Relaxed structures: R-3m NaScO2(10-14) on Fd-3m Ge(100)

4 cells of NaScO2(10-14) on 5 of Ge(100), with [04-4-1] along [01-3]; the film is strained by +0.2% and −2.3% in the plane and +0.9% along its normal. The learned potential PET-MAD placed the film on the substrate, for up to three pairs of terminations. DFT then relaxed up to 6 Å on each side of the interface, with the rest of the substrate held and the rest of the film rigid, and the same atoms of each slab alone.

The interface (80 Ge, 10 H, 32 Na, 64 O and 32 Sc atoms), relaxed in r2SCAN+rVV10:
218
Lattice="4.0008 8.0016 0 -8.0016 4.0008 0 0 0 53.76" pbc="T T F"
H -2.807 2.016 6.508
H -1.188 2.007 6.513
H -6.807 6.016 6.508
H -5.189 6.008 6.513
H -2.807 6.016 6.508
H -1.188 6.008 6.513
H 1.194 6.016 6.508
H 2.812 6.008 6.513
H -2.807 10.017 6.508
H -1.188 10.009 6.513
Ge -3.996 2.009 7.453
Ge 0.005 2.009 7.453
Ge -3.996 6.01 7.453
Ge 0.005 6.01 7.453
Ge -3.996 10.011 7.453
Ge 0.003 0.008 8.83
Ge -3.997 4.009 8.83
Ge 0.003 4.009 8.83
Ge -3.997 8.01 8.83
Ge 0.003 8.01 8.83
Ge -5.998 4.005 10.239
Ge -1.997 4.005 10.239
Ge 2.004 4.005 10.239
Ge -1.997 8.006 10.239
Ge 2.004 8.006 10.239
Ge -1.999 2.005 11.66
Ge -6 6.005 11.66
Ge -1.999 6.005 11.66
Ge 2.001 6.005 11.66
Ge -2 10.006 11.66
Ge -4.001 2 13.077
Ge 0 2 13.077
Ge -4.001 6.001 13.077
Ge 0 6.001 13.077
Ge -4.001 10.002 13.077
Ge 0 0 14.491
Ge -4.001 4.001 14.491
Ge 0 4.001 14.491
Ge -4.001 8.002 14.491
Ge 0 8.002 14.491
Ge -6.001 4.001 15.906
Ge -2 4.001 15.906
Ge 2 4.001 15.906
Ge -2 8.002 15.906
Ge 2 8.002 15.906
Ge -2 2 17.32
Ge -6.001 6.001 17.32
Ge -2 6.001 17.32
Ge 2 6.001 17.32
Ge -2 10.002 17.32
Ge -4.001 2 18.735
Ge 0 2 18.735
Ge -4.001 6.001 18.735
Ge 0 6.001 18.735
Ge -4.001 10.002 18.735
Ge 0 0 20.149
Ge -4.001 4.001 20.149
Ge 0 4.001 20.149
Ge -4.001 8.002 20.149
Ge 0 8.002 20.149
Ge -6.001 4.001 21.564
Ge -2 4.001 21.564
Ge 2 4.001 21.564
Ge -2 8.002 21.564
Ge 2 8.002 21.564
Ge -2 2 22.979
Ge -6.001 6.001 22.979
Ge -2 6.001 22.979
Ge 2 6.001 22.979
Ge -2 10.002 22.979
Ge -0.011 1.909 24.41
Ge -3.999 2.047 24.389
Ge 0.013 5.919 24.358
Ge -4.007 6.085 24.38
Ge -4.01 10.037 24.427
Ge 0.037 7.956 25.675
Ge 0.013 3.899 25.782
Ge -4.074 4.106 25.782
Ge -4.028 8.059 25.85
Ge 3.987 7.972 25.964
Ge -1.923 7.988 27.079
Ge -2.013 4.085 27.167
Ge 1.959 3.934 27.312
Ge -5.97 4.077 27.381
Ge 1.896 7.873 27.379
Ge -3.054 2.025 27.99
Ge -1.456 9.945 28.497
Ge 0.893 5.811 28.59
Ge -1.658 6.068 28.554
Ge -6.771 6.084 28.748
O 1.115 5.484 30.459
O -5.909 6.366 30.576
Na -4.545 8.513 30.625
Na -3.632 5.436 30.825
Na 2.34 7.593 30.933
Na -2.7 2.498 31.166
Sc 0.264 3.441 31.169
Sc -0.73 6.588 31.205
O 0.145 8.403 31.197
O -4.845 3.472 31.274
Sc -6.604 4.417 31.277
Sc -1.557 9.542 31.291
O -0.492 1.568 31.414
O -1.442 4.511 31.396
O -2.507 7.599 31.412
O -3.498 10.576 31.375
O 0.36 3.494 33.215
O -6.717 4.499 33.318
O -0.713 6.457 33.295
O -1.745 9.479 33.392
Sc -0.57 1.518 33.479
Na -4.547 3.542 33.538
Sc -1.573 4.54 33.461
Na 1.46 5.547 33.516
Na -5.52 6.535 33.497
Sc -2.591 7.537 33.477
Na 0.45 8.522 33.507
Sc -3.59 10.503 33.472
O -2.367 2.592 33.659
O -3.382 5.588 33.662
O 2.609 7.59 33.655
O -4.415 8.585 33.661
O -0.612 1.515 35.62
O -1.607 4.508 35.615
O -2.625 7.508 35.632
O -3.63 10.514 35.623
Sc -2.451 2.568 35.773
Na 0.549 3.562 35.766
Na -6.458 4.558 35.765
Sc -3.448 5.568 35.777
Na -0.462 6.566 35.764
Sc 2.548 7.569 35.778
Sc -4.453 8.567 35.784
Na -1.463 9.563 35.767
O -4.288 3.615 35.916
O 1.713 5.615 35.916
O -5.288 6.615 35.916
O 0.713 8.616 35.916
O -2.547 2.552 37.911
O -3.547 5.553 37.911
O 2.454 7.553 37.911
O -4.548 8.553 37.911
Na -0.379 1.595 38.053
Sc -4.379 3.596 38.053
Na -1.379 4.595 38.053
Sc 1.622 5.597 38.053
Sc -5.379 6.597 38.053
Na -2.379 7.596 38.053
Sc 0.622 8.597 38.053
Na -3.379 10.597 38.053
O 0.788 3.64 38.195
O -6.213 4.64 38.195
O -0.212 6.641 38.195
O -1.212 9.641 38.195
O -4.472 3.578 40.19
O 1.529 5.578 40.19
O -5.472 6.578 40.19
O 0.529 8.579 40.19
Na -2.303 2.62 40.332
Sc 0.698 3.621 40.332
Sc -6.303 4.622 40.332
Na -3.303 5.621 40.332
Sc -0.302 6.622 40.332
Na 2.698 7.621 40.332
Na -4.303 8.621 40.332
Sc -1.303 9.623 40.332
O -0.136 1.665 40.473
O -1.136 4.666 40.473
O -2.136 7.666 40.473
O -3.137 10.667 40.473
O 0.605 3.603 42.469
O -6.397 4.603 42.469
O -0.395 6.604 42.469
O -1.396 9.604 42.469
Sc -0.227 1.646 42.611
Na -4.228 3.646 42.611
Sc -1.227 4.647 42.611
Na 1.773 5.646 42.611
Na -5.228 6.646 42.611
Sc -2.227 7.647 42.611
Na 0.773 8.647 42.611
Sc -3.227 10.648 42.611
O -2.061 2.69 42.752
O -3.061 5.691 42.752
O 2.94 7.691 42.752
O -4.061 8.692 42.752
O -0.311 1.614 44.724
O -1.311 4.614 44.724
O -2.312 7.615 44.724
O -3.312 10.616 44.724
Sc -2.115 2.679 44.896
Na 0.841 3.667 44.859
Na -6.161 4.667 44.859
Sc -3.115 5.679 44.896
Na -0.159 6.668 44.859
Sc 2.886 7.68 44.896
Sc -4.115 8.68 44.896
Na -1.16 9.668 44.859
O -3.986 3.723 45.006
O 2.015 5.723 45.006
O -4.986 6.723 45.006
O 1.015 8.724 45.006
O -2.257 2.631 46.994
Sc -4.149 3.669 47.032
O -3.257 5.631 46.994
Sc 1.852 5.669 47.032
Sc -5.15 6.669 47.032
O 2.744 7.632 46.994
O -4.257 8.632 46.994
Sc 0.852 8.67 47.032
O 1.137 3.761 47.243
O -5.864 4.761 47.243
O 0.137 6.762 47.243
O -0.863 9.762 47.243
Na -0.062 1.694 47.279
Na -1.063 4.695 47.279
Na -2.063 7.695 47.279
Na -3.063 10.696 47.279

The strained slab of R-3m NaScO2(10-14) alone (32 Na, 64 O and 32 Sc atoms), relaxed in r2SCAN+rVV10:
128
Lattice="4.0008 8.0016 0 -8.0016 4.0008 0 0 0 30.24" pbc="T T F"
Na -2.64 2.486 7.027
Na -3.64 5.487 7.027
Na 2.361 7.487 7.027
Na -4.64 8.487 7.027
O -4.837 3.421 7.059
O 1.164 5.421 7.059
O -5.837 6.421 7.059
O 0.164 8.422 7.059
O -0.446 1.55 7.306
Sc 0.443 3.514 7.272
Sc -6.559 4.514 7.272
O -1.446 4.551 7.306
Sc -0.558 6.515 7.272
O -2.446 7.551 7.306
Sc -1.558 9.515 7.272
O -3.447 10.552 7.306
O 0.285 3.461 9.296
O -6.717 4.461 9.296
O -0.715 6.462 9.296
O -1.715 9.462 9.296
Sc -0.589 1.503 9.405
Na -4.544 3.519 9.448
Sc -1.59 4.503 9.405
Na 1.458 5.519 9.448
Na -5.544 6.519 9.448
Sc -2.59 7.504 9.405
Na 0.457 8.52 9.448
Sc -3.59 10.505 9.405
O -2.394 2.568 9.578
O -3.394 5.569 9.578
O 2.607 7.569 9.578
O -4.394 8.569 9.578
O -0.639 1.486 11.55
O -1.639 4.487 11.55
O -2.639 7.487 11.55
O -3.639 10.488 11.55
Sc -2.469 2.545 11.706
Na 0.524 3.539 11.697
Na -6.477 4.54 11.697
Sc -3.469 5.545 11.706
Na -0.476 6.54 11.697
Sc 2.532 7.546 11.706
Sc -4.469 8.546 11.706
Na -1.476 9.541 11.697
O -4.305 3.592 11.84
O 1.696 5.592 11.84
O -5.305 6.593 11.84
O 0.696 8.593 11.84
O -2.564 2.529 13.836
O -3.564 5.53 13.836
O 2.437 7.53 13.836
O -4.564 8.531 13.836
Na -0.395 1.572 13.977
Sc -4.396 3.573 13.977
Na -1.396 4.572 13.977
Sc 1.605 5.574 13.977
Sc -5.396 6.574 13.977
Na -2.396 7.573 13.977
Sc 0.605 8.574 13.977
Na -3.396 10.574 13.977
O 0.772 3.617 14.119
O -6.23 4.617 14.119
O -0.228 6.618 14.119
O -1.229 9.618 14.119
O -4.489 3.555 16.114
O 1.512 5.555 16.114
O -5.489 6.556 16.114
O 0.512 8.556 16.114
Na -2.32 2.597 16.256
Sc 0.681 3.599 16.256
Sc -6.32 4.599 16.256
Na -3.32 5.598 16.256
Sc -0.319 6.599 16.256
Na 2.681 7.598 16.256
Na -4.32 8.598 16.256
Sc -1.319 9.6 16.256
O -0.153 1.642 16.397
O -1.153 4.643 16.397
O -2.153 7.643 16.397
O -3.153 10.644 16.397
O 0.588 3.58 18.393
O -6.413 4.58 18.393
O -0.412 6.581 18.393
O -1.412 9.581 18.393
Sc -0.243 1.623 18.535
Na -4.245 3.623 18.535
Sc -1.244 4.624 18.535
Na 1.757 5.623 18.535
Na -5.245 6.623 18.535
Sc -2.244 7.625 18.535
Na 0.756 8.624 18.535
Sc -3.244 10.625 18.535
O -2.077 2.668 18.676
O -3.078 5.668 18.676
O 2.924 7.669 18.676
O -4.078 8.669 18.676
O -0.328 1.591 20.648
O -1.328 4.592 20.648
O -2.328 7.592 20.648
O -3.329 10.593 20.648
Sc -2.132 2.656 20.82
Na 0.824 3.644 20.783
Na -6.178 4.644 20.783
Sc -3.132 5.656 20.82
Na -0.176 6.645 20.783
Sc 2.869 7.657 20.82
Sc -4.132 8.657 20.82
Na -1.176 9.645 20.783
O -4.003 3.7 20.93
O 1.999 5.7 20.93
O -5.003 6.701 20.93
O 0.998 8.701 20.93
O -2.274 2.608 22.918
O -3.274 5.609 22.918
O 2.727 7.609 22.918
O -4.274 8.609 22.918
Sc -4.166 3.646 22.956
Sc 1.835 5.646 22.956
Sc -5.166 6.647 22.956
Sc 0.835 8.647 22.956
Na -0.079 1.671 23.204
O 1.12 3.738 23.167
O -5.881 4.738 23.167
Na -1.079 4.672 23.204
O 0.12 6.739 23.167
Na -2.08 7.672 23.204
O -0.88 9.739 23.167
Na -3.08 10.673 23.204
